Relaxed structures from a DFT study of Te on As's site at the As core of the 30° Shockley partial in GaAs (F-43m)

They can include metastable forms and reference structures, such as a clean host or a free molecule. Learned potentials proposed many of the starting structures, and made any amorphous part.

The defect in the dipole's cell (As287Ga288Te, charge +1), relaxed in r2SCAN:
576
Lattice="21.4436 -19.6645 0.9696 20.3312 19.6645 -0.8532 0 0 16.0337" pbc="T T T"
As 12.494 9.409 -0.361
Ga 28.723 10.214 -0.285
As 17.201 6.137 -0.184
As 24.153 6.12 -0.152
Ga 19.523 6.943 -0.151
Ga 26.46 6.931 -0.205
As 19.491 9.396 -0.163
As 26.426 9.383 -0.209
Ga 14.831 10.217 -0.233
Ga 21.807 10.205 -0.157
As 14.855 12.676 -0.205
Ga 17.276 3.688 -0.119
Ga 24.223 3.668 -0.099
As 21.803 12.661 -0.121
Ga 17.186 13.488 -0.131
Ga 24.111 13.472 -0.147
As 24.131 15.93 -0.072
Ga 22.034 0.4 0.044
As 17.249 15.943 -0.045
Ga 19.577 16.778 -0.016
Ga 15.245 0.423 0.057
Ga 26.863 -2.859 0.235
As 12.989 -0.45 0.152
Ga 13.001 -2.924 0.278
As 31.643 -3.586 0.394
Ga 10.732 -6.326 0.478
Ga 31.623 -6.067 0.494
As 10.767 -3.905 0.498
As 8.39 -7.013 0.599
Ga 6.093 -2.911 0.731
Ga 33.999 -2.808 0.861
As 6.12 -0.429 0.907
Ga 3.875 0.449 0.99
As 41.219 -0.423 1.104
Ga 38.928 0.413 1.162
As 4.208 2.89 1.208
As 34.162 -0.367 1.28
Ga 6.56 3.711 1.277
As 6.629 6.161 1.371
Ga 34.488 3.744 1.506
As 34.526 6.187 1.536
Ga 8.979 6.935 1.556
Ga 11.328 10.257 1.617
As 11.43 2.82 1.688
As 32.19 2.993 1.675
As 13.691 6.135 1.721
Ga 29.909 6.99 1.672
As 29.891 9.431 1.696
Ga 13.756 3.684 1.797
Ga 27.682 3.674 1.85
As 27.623 6.131 1.79
Ga 16.023 6.949 1.805
As 16.002 9.404 1.785
As 22.961 9.387 1.843
Ga 18.328 10.214 1.839
Ga 25.27 10.194 1.805
As 25.258 12.647 1.838
As 9.588 -0.626 1.944
As 18.44 2.859 1.909
As 25.385 2.853 1.909
Ga 20.754 3.672 1.919
As 20.683 6.124 1.861
Ga 22.996 6.934 1.853
As 18.339 12.669 1.875
Ga 20.657 13.486 1.895
As 23.224 -0.42 2.046
As 30.043 -0.41 1.954
Ga 25.524 0.401 2.008
As 20.705 15.942 1.979
Ga 23.017 16.774 1.965
As 16.291 -0.415 2.117
Ga 11.794 0.422 2.094
Ga 18.591 0.412 2.068
As 18.726 -16.788 2.21
Ga 21.035 -15.954 2.178
As 21.046 -3.685 2.188
Ga 16.417 -2.868 2.214
Ga 23.359 -2.87 2.19
As 21.103 -13.5 2.252
Ga 16.497 -12.671 2.312
Ga 23.42 -12.68 2.262
As 16.502 -10.22 2.335
As 23.447 -10.225 2.288
Ga 18.81 -9.406 2.29
Ga 25.771 -9.41 2.332
As 18.791 -6.953 2.272
As 25.767 -6.955 2.304
Ga 21.103 -6.138 2.255
As 14.12 -3.703 2.304
As 28.053 -3.679 2.283
Ga 30.374 -2.822 2.32
Ga 14.159 -6.163 2.35
Ga 28.093 -6.134 2.376
Ga 9.546 -3.053 2.441
Ga 32.17 0.652 2.377
As 30.449 -10.256 2.482
Ga 11.877 -9.453 2.468
As 11.866 -7.007 2.502
As 32.793 -6.933 2.534
Ga 7.228 -6.217 2.619
As 7.239 -3.767 2.681
Ga 35.135 -6.149 2.757
As 35.189 -3.693 2.843
Ga 7.457 0.443 2.804
Ga 37.544 -2.89 2.939
As 2.814 -0.425 2.993
Ga 0.531 0.425 3.043
As 37.788 -0.437 3.149
Ga 35.505 0.364 3.245
As 7.786 2.85 3.263
As 35.615 2.854 3.461
Ga 10.167 3.598 3.615
As 10.162 6.078 3.594
Ga 33.379 6.983 3.561
As 12.495 9.408 3.648
Ga 31.084 3.844 3.69
As 31.05 6.259 3.68
Ga 12.494 6.936 3.7
Ga 28.736 10.215 3.72
As 14.933 2.858 3.845
As 28.842 2.858 3.841
As 17.193 6.128 3.825
Ga 26.467 6.943 3.8
As 19.491 9.394 3.844
As 26.432 9.395 3.799
Ga 14.828 10.222 3.777
As 14.846 12.683 3.806
As 21.922 2.853 3.933
Ga 17.262 3.676 3.893
Ga 24.225 3.669 3.908
As 24.161 6.123 3.854
Ga 19.517 6.94 3.858
Ga 21.808 10.208 3.851
As 21.814 12.665 3.886
Ga 17.178 13.488 3.883
Ga 24.126 13.483 3.861
As 24.173 15.943 3.935
Ga 22.07 0.404 4.04
Ga 28.915 0.378 3.979
As 17.231 15.944 3.976
Ga 19.556 16.776 3.998
As 19.774 -0.417 4.062
As 26.63 -0.424 4.055
Ga 15.076 0.417 4.089
As 22.176 -16.78 4.176
Ga 17.574 -15.964 4.232
Ga 24.501 -15.945 4.19
As 17.581 -3.69 4.215
As 24.533 -3.692 4.218
Ga 19.884 -2.868 4.182
As 12.749 -0.435 4.205
As 17.638 -13.505 4.299
As 24.578 -13.492 4.27
Ga 19.946 -12.682 4.264
Ga 26.907 -12.674 4.336
As 19.964 -10.226 4.291
Ga 22.28 -9.409 4.289
As 15.33 -6.964 4.339
As 22.266 -6.955 4.269
Ga 17.634 -6.143 4.278
Ga 24.586 -6.144 4.293
Ga 12.947 -2.887 4.299
Ga 26.851 -2.867 4.252
As 13.051 -10.245 4.439
As 26.947 -10.217 4.351
Ga 15.349 -9.415 4.35
As 29.298 -6.932 4.407
As 31.66 -3.584 4.399
Ga 29.283 -9.404 4.459
Ga 10.673 -6.161 4.495
Ga 31.629 -6.066 4.5
As 10.649 -3.679 4.518
As 8.383 -6.998 4.608
Ga 6.157 -2.907 4.734
As 6.39 -0.441 4.848
Ga 34.039 -2.846 4.854
Ga 32.255 0.647 4.86
Ga 4.066 0.425 4.953
As 41.144 -0.424 5.136
Ga 38.857 0.416 5.206
As 4.24 2.88 5.206
As 34.378 -0.433 5.275
Ga 6.584 3.69 5.269
As 6.642 6.147 5.367
Ga 34.51 3.749 5.485
As 34.535 6.189 5.544
As 32.228 2.972 5.638
Ga 8.983 6.937 5.558
Ga 11.328 10.259 5.624
As 11.386 2.79 5.711
As 13.679 6.117 5.733
Ga 29.903 7 5.71
As 29.89 9.438 5.716
Ga 13.727 3.657 5.813
Ga 27.673 3.68 5.828
As 27.618 6.136 5.799
Ga 16.013 6.939 5.813
As 15.999 9.396 5.79
Ga 18.326 10.208 5.845
Ga 25.269 10.193 5.815
As 30.244 -0.353 5.948
As 18.444 2.859 5.914
As 25.378 2.854 5.918
Ga 20.757 3.672 5.925
As 20.685 6.124 5.868
Ga 22.998 6.933 5.857
As 22.961 9.385 5.851
As 25.255 12.644 5.852
As 18.342 12.664 5.879
Ga 20.66 13.485 5.898
Ga 18.606 0.411 6.038
Ga 25.488 0.4 6.046
As 20.712 15.942 5.977
Ga 23.025 16.781 5.957
As 16.314 -0.421 6.058
As 23.199 -0.423 6.072
As 18.711 -16.786 6.223
Ga 21.024 -15.952 6.191
As 21.043 -3.687 6.201
Ga 16.418 -2.873 6.207
Ga 23.355 -2.873 6.202
As 21.097 -13.497 6.262
Ga 16.502 -12.668 6.318
Ga 23.415 -12.672 6.273
As 16.504 -10.218 6.346
As 23.448 -10.218 6.297
Ga 18.812 -9.405 6.301
Ga 25.773 -9.401 6.343
As 18.789 -6.953 6.285
As 25.775 -6.945 6.313
Ga 14.164 -6.166 6.345
Ga 21.101 -6.139 6.267
As 14.124 -3.712 6.283
As 28.076 -3.66 6.287
Ga 30.402 -2.785 6.318
Ga 11.624 0.391 6.269
Ga 11.877 -9.454 6.443
As 11.869 -7.011 6.441
Ga 28.104 -6.12 6.383
As 30.45 -10.255 6.488
As 32.79 -6.932 6.545
Ga 7.225 -6.219 6.637
Ga 9.518 -3.009 6.632
As 7.223 -3.776 6.721
Ga 35.13 -6.147 6.777
As 35.173 -3.689 6.879
As 2.86 -0.416 6.926
Ga 37.523 -2.878 6.959
Ga 0.57 0.425 6.998
Ga 7.346 0.443 6.963
As 37.7 -0.419 7.205
As 9.514 -0.612 7.256
Ga 35.406 0.443 7.336
As 7.755 2.86 7.289
As 35.597 2.9 7.482
Ga 10.145 3.615 7.623
As 10.154 6.09 7.603
Ga 33.372 6.985 7.567
Ga 31.086 3.723 7.675
As 31.07 6.176 7.677
Ga 12.49 6.94 7.706
As 12.495 9.41 7.655
Ga 28.723 10.218 7.731
As 14.954 2.856 7.847
As 28.814 2.882 7.839
As 17.2 6.135 7.832
Ga 26.459 6.932 7.811
As 26.426 9.385 7.808
Ga 14.831 10.218 7.783
As 14.855 12.677 7.811
Ga 29.002 0.438 7.912
As 21.918 2.851 7.943
Ga 17.27 3.686 7.896
Ga 24.224 3.669 7.918
As 24.153 6.121 7.864
Ga 19.521 6.943 7.865
As 19.49 9.395 7.853
Ga 21.807 10.206 7.859
As 21.804 12.661 7.896
Ga 17.186 13.488 7.885
Ga 24.112 13.475 7.868
As 24.133 15.931 7.945
As 26.702 -0.411 8.032
As 17.248 15.943 7.972
Ga 19.576 16.778 7.999
As 12.977 -0.457 8.144
As 19.736 -0.416 8.075
Ga 15.223 0.42 8.062
Ga 22.037 0.4 8.059
As 22.186 -16.781 8.175
Ga 17.574 -15.958 8.248
Ga 24.511 -15.948 8.185
As 17.568 -3.687 8.223
As 24.543 -3.683 8.224
Ga 19.873 -2.867 8.191
As 17.636 -13.501 8.311
As 24.583 -13.495 8.269
Ga 19.945 -12.68 8.276
Ga 26.915 -12.686 8.334
As 19.967 -10.224 8.301
Ga 22.282 -9.406 8.299
As 15.317 -6.964 8.348
As 22.272 -6.952 8.277
Ga 17.623 -6.142 8.287
Ga 24.592 -6.137 8.3
Ga 12.989 -2.918 8.299
Ga 26.863 -2.859 8.252
As 13.032 -10.23 8.445
As 26.949 -10.225 8.356
Ga 15.339 -9.417 8.359
As 29.294 -6.934 8.417
As 31.643 -3.586 8.411
Ga 29.282 -9.406 8.465
Ga 10.728 -6.312 8.486
Ga 31.623 -6.066 8.511
As 10.76 -3.9 8.492
As 8.391 -7.01 8.614
Ga 6.093 -2.9 8.74
Ga 33.999 -2.808 8.878
As 6.134 -0.425 8.888
Ga 3.895 0.45 8.989
As 41.214 -0.423 9.119
Ga 38.925 0.413 9.179
As 4.214 2.89 9.223
As 34.161 -0.367 9.298
Ga 6.572 3.698 9.28
As 6.633 6.152 9.384
Ga 34.488 3.744 9.524
As 34.526 6.186 9.554
Ga 8.978 6.939 9.569
Ga 11.329 10.258 9.632
As 11.434 2.82 9.688
As 32.189 2.992 9.692
As 13.694 6.137 9.735
Ga 29.909 6.988 9.688
As 29.892 9.429 9.71
As 9.585 -0.616 9.784
Ga 13.754 3.684 9.808
As 27.623 6.13 9.806
Ga 16.024 6.951 9.82
As 16.003 9.405 9.801
Ga 25.271 10.197 9.821
As 18.441 2.859 9.923
As 25.385 2.853 9.926
Ga 20.754 3.673 9.935
Ga 27.682 3.674 9.866
As 20.684 6.124 9.877
Ga 22.997 6.935 9.869
As 22.962 9.388 9.859
Ga 18.329 10.214 9.855
As 18.339 12.67 9.892
As 25.261 12.651 9.853
Ga 20.657 13.486 9.91
As 30.043 -0.41 9.971
Ga 25.524 0.401 10.025
As 20.704 15.942 9.996
Ga 23.016 16.774 9.975
As 16.301 -0.417 10.111
As 23.223 -0.42 10.063
Ga 11.768 0.41 10.062
Ga 18.596 0.412 10.077
As 18.725 -16.788 10.227
Ga 21.033 -15.954 10.193
As 21.047 -3.685 10.204
Ga 16.421 -2.871 10.228
Ga 23.359 -2.87 10.207
As 21.102 -13.5 10.268
Ga 16.496 -12.671 10.329
Ga 23.419 -12.679 10.277
As 23.447 -10.224 10.305
Ga 18.81 -9.406 10.307
Ga 25.77 -9.408 10.347
As 18.79 -6.953 10.289
As 25.766 -6.953 10.321
Ga 21.103 -6.138 10.272
As 14.127 -3.711 10.312
As 28.053 -3.679 10.3
Ga 30.374 -2.822 10.337
As 16.502 -10.221 10.352
Ga 14.163 -6.167 10.364
Ga 28.093 -6.134 10.393
Ga 9.546 -3.009 10.41
Ga 32.169 0.652 10.395
As 30.449 -10.253 10.499
Ga 11.879 -9.457 10.48
As 11.87 -7.014 10.502
As 32.793 -6.932 10.551
Ga 7.231 -6.207 10.632
As 7.247 -3.758 10.688
Ga 35.135 -6.148 10.774
Ga 7.494 0.431 10.761
As 35.19 -3.692 10.86
Ga 37.544 -2.889 10.955
As 2.815 -0.424 10.989
Ga 0.533 0.425 11.054
As 37.788 -0.437 11.166
Ga 35.505 0.365 11.263
As 7.792 2.84 11.275
As 35.615 2.854 11.478
Ga 10.165 3.604 11.6
As 10.165 6.083 11.607
Ga 33.379 6.984 11.579
Ga 31.084 3.843 11.707
As 31.05 6.258 11.697
Ga 12.497 6.94 11.711
As 12.496 9.411 11.664
Ga 28.736 10.212 11.735
As 17.196 6.13 11.841
Ga 26.467 6.942 11.816
As 26.431 9.394 11.814
Ga 14.83 10.224 11.792
As 14.847 12.685 11.823
As 14.939 2.86 11.855
As 21.922 2.853 11.949
As 28.842 2.858 11.858
Ga 17.268 3.678 11.908
Ga 24.225 3.668 11.924
As 24.161 6.122 11.87
Ga 19.519 6.941 11.874
As 19.492 9.395 11.86
Ga 21.809 10.208 11.867
As 21.814 12.666 11.902
Ga 17.179 13.49 11.899
Ga 24.125 13.482 11.873
As 24.17 15.944 11.95
Ga 28.915 0.377 11.996
As 17.232 15.945 11.993
Ga 19.558 16.776 12.014
As 12.79 -0.451 12.15
As 19.773 -0.417 12.077
As 26.629 -0.424 12.073
Ga 15.108 0.419 12.081
Ga 22.069 0.403 12.057
As 22.176 -16.78 12.191
Ga 17.574 -15.964 12.249
Ga 24.501 -15.945 12.199
As 17.583 -3.69 12.23
As 24.532 -3.691 12.235
Ga 19.886 -2.868 12.199
As 17.637 -13.505 12.316
As 24.578 -13.492 12.285
Ga 19.945 -12.682 12.281
Ga 26.907 -12.672 12.342
As 19.964 -10.226 12.309
Ga 22.279 -9.408 12.306
As 22.266 -6.955 12.286
Ga 17.635 -6.143 12.295
Ga 24.586 -6.143 12.31
Ga 12.968 -2.904 12.313
Ga 26.851 -2.867 12.269
As 26.947 -10.215 12.365
Ga 15.35 -9.417 12.368
As 15.331 -6.966 12.356
As 29.298 -6.932 12.424
As 31.66 -3.584 12.416
As 13.05 -10.244 12.456
Ga 29.283 -9.403 12.475
Ga 10.68 -6.18 12.491
Ga 31.629 -6.065 12.516
As 10.662 -3.694 12.477
As 8.384 -7.002 12.619
Ga 6.152 -2.907 12.732
As 6.383 -0.435 12.82
Ga 34.039 -2.846 12.871
Ga 4.053 0.424 12.949
Ga 32.256 0.647 12.878
As 41.149 -0.423 13.151
Ga 38.86 0.416 13.223
As 4.237 2.879 13.218
As 34.379 -0.433 13.293
Ga 6.576 3.704 13.26
As 6.639 6.156 13.376
Ga 34.51 3.75 13.502
As 34.534 6.19 13.562
Ga 8.983 6.936 13.571
Ga 11.329 10.259 13.641
As 11.404 2.832 13.718
As 32.228 2.973 13.655
As 13.687 6.133 13.749
Ga 29.904 6.999 13.727
As 29.89 9.437 13.732
Ga 13.757 3.68 13.827
Ga 27.673 3.679 13.845
As 27.618 6.135 13.815
Ga 16.022 6.947 13.829
As 16.002 9.402 13.807
Ga 25.267 10.185 13.831
As 18.446 2.859 13.931
As 25.378 2.854 13.935
Ga 20.758 3.672 13.942
As 20.685 6.123 13.884
Ga 22.997 6.93 13.874
As 22.958 9.382 13.867
Ga 18.329 10.211 13.862
As 25.245 12.635 13.867
As 18.343 12.666 13.896
Ga 20.662 13.487 13.914
As 30.244 -0.353 13.965
As 20.713 15.943 13.994
Ga 23.025 16.783 13.972
As 16.313 -0.419 14.074
As 23.196 -0.423 14.09
Ga 18.607 0.411 14.056
Ga 25.487 0.4 14.063
As 18.712 -16.786 14.24
Ga 21.025 -15.952 14.206
As 21.043 -3.686 14.219
Ga 16.426 -2.871 14.224
Ga 23.355 -2.872 14.219
Ga 11.863 0.48 14.207
As 21.098 -13.498 14.279
Ga 16.502 -12.668 14.336
Ga 23.415 -12.672 14.288
As 23.448 -10.218 14.314
Ga 18.811 -9.405 14.319
As 18.789 -6.952 14.303
As 25.775 -6.945 14.329
Ga 21.101 -6.139 14.285
As 14.133 -3.716 14.301
As 28.076 -3.66 14.304
Ga 30.402 -2.785 14.335
As 16.504 -10.218 14.365
Ga 25.773 -9.402 14.358
Ga 14.166 -6.173 14.362
Ga 28.104 -6.12 14.4
As 30.451 -10.255 14.505
Ga 11.877 -9.454 14.46
As 11.867 -7.008 14.456
As 32.79 -6.932 14.562
Ga 7.215 -6.245 14.65
Ga 9.523 -3.212 14.599
As 7.193 -3.797 14.728
Ga 35.13 -6.147 14.794
As 35.174 -3.689 14.896
As 2.867 -0.415 14.942
Ga 37.524 -2.878 14.976
Ga 0.573 0.424 15.015
Ga 7.138 0.533 14.965
As 37.703 -0.419 15.221
Te 9.509 -0.589 15.279
As 7.735 2.897 15.301
Ga 35.408 0.443 15.352
As 35.598 2.9 15.499
As 10.151 6.083 15.619
Ga 33.372 6.988 15.585
Ga 10.155 3.605 15.654
Ga 31.086 3.724 15.692
As 31.07 6.177 15.695
Ga 12.49 6.938 15.725
Ga 29.002 0.438 15.929
As 14.959 2.859 15.868
As 28.815 2.882 15.856
As 26.702 -0.411 16.049
As 21.918 2.851 15.961
As 19.731 -0.415 16.096
As 22.186 -16.781 16.191
Ga 24.51 -15.948 16.201
As 17.567 -3.686 16.243
As 24.543 -3.684 16.241
Ga 19.873 -2.866 16.21
Ga 17.575 -15.958 16.265
As 17.637 -13.501 16.328
As 24.582 -13.495 16.285
Ga 19.946 -12.68 16.292
Ga 26.913 -12.685 16.349
As 19.968 -10.225 16.317
Ga 22.283 -9.406 16.315
As 22.272 -6.952 16.294
Ga 17.623 -6.141 16.305
Ga 24.592 -6.137 16.317
As 26.949 -10.224 16.372
Ga 15.338 -9.416 16.378
As 15.316 -6.962 16.369
As 29.294 -6.935 16.434
As 13.03 -10.225 16.465
Ga 29.282 -9.407 16.482
